Relaxed structures: Fm-3m HoTe(100) on I-4 ZnIn2Te4(100)

9 cells of HoTe(100) on 2 of ZnIn2Te4(100), with [01-1] along [010]; the film is strained by −4.1% and −4.7% in the plane and +0.4% along its normal. The learned potential PET-MAD placed the film on the substrate, for up to three pairs of terminations. DFT then relaxed up to 6 Å on each side of the interface, with the rest of the substrate held and the rest of the film rigid, and the same atoms of each slab alone.

The interface (36 Ho, 32 In, 100 Te and 16 Zn atoms), relaxed in r2SCAN+rVV10:
184
Lattice="12.3058 0 0 0 12.3832 0 0 0 51.2" pbc="T T F"
Te 4.676 10.902 6.544
Te 10.829 10.902 6.544
Te 1.627 7.568 6.61
Te 7.78 7.568 6.61
In 0.036 9.179 8.114
In 6.189 9.179 8.114
Zn 2.68 6.663 8.703
Zn 8.833 6.663 8.703
In 3.502 11.873 8.758
In 9.655 11.873 8.758
Te 1.449 4.566 9.692
Te 7.602 4.566 9.692
Te 4.843 1.67 9.822
Te 10.996 1.67 9.822
Te 4.487 7.923 10.053
Te 10.64 7.923 10.053
Te 1.483 10.669 10.149
Te 7.636 10.669 10.149
Zn 0.001 0.03 11.486
Zn 6.154 0.03 11.486
In 3.058 3.113 11.481
In 9.211 3.113 11.481
In 6.142 6.186 11.485
In 12.295 6.186 11.485
Te 4.524 10.746 12.787
Te 10.677 10.746 12.787
Te 1.766 7.829 12.924
Te 7.919 7.829 12.924
Te 1.31 1.637 13.106
Te 7.463 1.637 13.106
Te 4.705 4.555 13.243
Te 10.859 4.555 13.243
In 3.077 0 14.553
In 9.229 0 14.553
Zn 3.077 6.192 14.553
Zn 9.229 6.192 14.553
In 0 9.287 14.553
In 6.153 9.287 14.553
Te 1.447 4.555 15.864
Te 7.6 4.555 15.864
Te 4.843 1.637 16.001
Te 10.996 1.637 16.001
Te 4.387 7.829 16.182
Te 10.54 7.829 16.182
Te 1.629 10.746 16.32
Te 7.782 10.746 16.32
Zn 0 0 17.63
Zn 6.153 0 17.63
In 3.077 3.096 17.63
In 9.229 3.096 17.63
In 0 6.192 17.63
In 6.153 6.192 17.63
Te 4.524 10.746 18.94
Te 10.677 10.746 18.94
Te 1.766 7.829 19.077
Te 7.919 7.829 19.077
Te 1.31 1.637 19.259
Te 7.463 1.637 19.259
Te 4.705 4.555 19.396
Te 10.859 4.555 19.396
In 3.077 0 20.706
In 9.229 0 20.706
Zn 3.077 6.192 20.706
Zn 9.229 6.192 20.706
In 0 9.287 20.706
In 6.153 9.287 20.706
Te 1.447 4.555 22.017
Te 7.6 4.555 22.017
Te 4.843 1.637 22.154
Te 10.996 1.637 22.154
Te 4.387 7.829 22.335
Te 10.54 7.829 22.335
Te 1.629 10.746 22.472
Te 7.782 10.746 22.472
Zn 0 0 23.783
Zn 6.153 0 23.783
In 3.077 3.096 23.783
In 9.229 3.096 23.783
In 0 6.192 23.783
In 6.153 6.192 23.783
Te 4.524 10.746 25.093
Te 10.677 10.746 25.093
Te 1.766 7.829 25.23
Te 7.919 7.829 25.23
Te 1.31 1.637 25.412
Te 7.463 1.637 25.412
Te 4.705 4.555 25.549
Te 10.859 4.555 25.549
In 3.021 12.309 26.827
In 9.195 12.327 26.834
Zn 3.093 6.18 26.903
Zn 9.248 6.224 26.874
In 12.163 9.123 26.853
In 6.141 9.274 26.88
Te 7.522 4.591 28.051
Te 1.28 4.704 28.064
Te 4.629 1.765 28.205
Te 10.914 1.613 28.324
Te 4.518 7.777 28.571
Te 10.49 7.768 28.579
Te 1.652 10.532 28.583
Te 7.731 10.815 28.742
Zn 0.338 0.128 29.478
Zn 6.443 0.547 29.507
In 2.799 3.228 29.818
In 9.29 3.445 29.806
In 6.569 6.451 30.138
In 0.808 6.887 30.146
Te 1.602 1.241 31.432
Te 7.475 1.937 31.476
Te 11.208 4.474 31.503
Te 3.966 5.129 31.465
Ho 11.092 1.655 32.759
Ho 6.78 4.942 32.885
Te 4.935 11.317 33.711
Te 9.272 11.504 33.822
Te 8.855 7.176 33.882
Te 0.876 7.317 33.871
Te 5.125 7.318 34.103
Te 0.622 11.377 34.071
Ho 2.846 0.879 34.524
Te 0.804 3.11 34.515
Te 4.973 3.073 34.454
Te 8.976 3.199 34.498
Ho 2.971 5.296 34.451
Ho 7.013 0.91 34.581
Ho 11.077 5.323 34.567
Ho 11.011 9.185 34.748
Ho 2.887 9.356 34.744
Ho 7.101 9.48 34.728
Ho 4.959 11.332 36.89
Ho 9.039 11.29 36.946
Ho 0.844 7.34 37.003
Ho 9.062 7.361 37
Ho 4.942 7.343 37.114
Ho 0.871 11.293 37.077
Ho 4.976 3.098 37.412
Ho 0.824 3.118 37.465
Ho 9.052 3.125 37.462
Te 2.912 0.995 37.641
Te 2.896 5.236 37.581
Te 7.012 0.967 37.699
Te 11.087 0.979 37.719
Te 7.011 5.26 37.721
Te 11.098 5.276 37.692
Te 2.92 9.334 37.849
Te 6.989 9.343 37.833
Te 11.104 9.327 37.842
Te 0.849 3.124 40.478
Te 4.951 3.124 40.478
Te 9.053 3.124 40.478
Te 0.849 7.251 40.478
Te 4.951 7.251 40.478
Te 9.053 7.251 40.478
Te 0.849 11.379 40.478
Te 4.951 11.379 40.478
Te 9.053 11.379 40.478
Ho 2.901 1.058 41.4
Ho 7.003 1.058 41.4
Ho 11.105 1.058 41.4
Ho 2.901 5.186 41.4
Ho 7.003 5.186 41.4
Ho 11.105 5.186 41.4
Ho 2.901 9.314 41.4
Ho 7.003 9.314 41.4
Ho 11.105 9.314 41.4
Ho 0.851 3.124 43.591
Ho 4.953 3.124 43.591
Ho 9.055 3.124 43.591
Ho 0.851 7.252 43.591
Ho 4.953 7.252 43.591
Ho 9.055 7.252 43.591
Ho 0.851 11.38 43.591
Ho 4.953 11.38 43.591
Ho 9.055 11.38 43.591
Te 2.902 1.061 44.531
Te 7.004 1.061 44.531
Te 11.106 1.061 44.531
Te 2.902 5.189 44.531
Te 7.004 5.189 44.531
Te 11.106 5.189 44.531
Te 2.902 9.317 44.531
Te 7.004 9.317 44.531
Te 11.106 9.317 44.531

The strained slab of Fm-3m HoTe(100) alone (36 Ho and 36 Te atoms), relaxed in r2SCAN+rVV10:
72
Lattice="12.3058 0 0 0 12.3832 0 0 0 24" pbc="T T F"
Te 0.846 3.113 6.793
Te 4.948 3.114 6.792
Te 9.05 3.113 6.795
Te 0.846 7.241 6.792
Te 4.948 7.241 6.793
Te 9.05 7.241 6.795
Te 0.846 11.369 6.794
Te 4.948 11.369 6.792
Te 9.05 11.369 6.794
Ho 2.898 1.05 7.632
Ho 6.998 1.049 7.633
Ho 11.101 1.05 7.632
Ho 2.897 5.177 7.632
Ho 6.998 5.177 7.632
Ho 11.102 5.178 7.632
Ho 2.897 9.305 7.632
Ho 6.998 9.306 7.632
Ho 11.101 9.305 7.632
Ho 0.846 3.114 9.91
Ho 4.947 3.113 9.909
Ho 9.049 3.113 9.911
Ho 0.846 7.241 9.909
Ho 4.947 7.242 9.91
Ho 9.05 7.241 9.911
Ho 0.846 11.369 9.91
Ho 4.948 11.369 9.909
Ho 9.049 11.369 9.911
Te 2.896 1.05 10.67
Te 6.998 1.05 10.671
Te 11.101 1.05 10.67
Te 2.897 5.178 10.671
Te 6.998 5.178 10.67
Te 11.1 5.177 10.671
Te 2.896 9.305 10.67
Te 6.998 9.305 10.67
Te 11.101 9.305 10.671
Te 0.843 3.115 13.321
Te 4.945 3.115 13.321
Te 9.047 3.115 13.321
Te 0.843 7.243 13.321
Te 4.945 7.243 13.321
Te 9.047 7.243 13.321
Te 0.843 11.371 13.321
Te 4.945 11.371 13.321
Te 9.047 11.371 13.321
Ho 2.895 1.05 14.243
Ho 6.997 1.05 14.243
Ho 11.099 1.05 14.243
Ho 2.895 5.178 14.243
Ho 6.997 5.178 14.243
Ho 11.099 5.178 14.243
Ho 2.895 9.305 14.243
Ho 6.997 9.305 14.243
Ho 11.099 9.305 14.243
Ho 0.845 3.116 16.434
Ho 4.947 3.116 16.434
Ho 9.049 3.116 16.434
Ho 0.845 7.243 16.434
Ho 4.947 7.243 16.434
Ho 9.049 7.243 16.434
Ho 0.845 11.371 16.434
Ho 4.947 11.371 16.434
Ho 9.049 11.371 16.434
Te 2.896 1.053 17.374
Te 6.998 1.053 17.374
Te 11.1 1.053 17.374
Te 2.896 5.181 17.374
Te 6.998 5.181 17.374
Te 11.1 5.181 17.374
Te 2.896 9.308 17.374
Te 6.998 9.308 17.374
Te 11.1 9.308 17.374
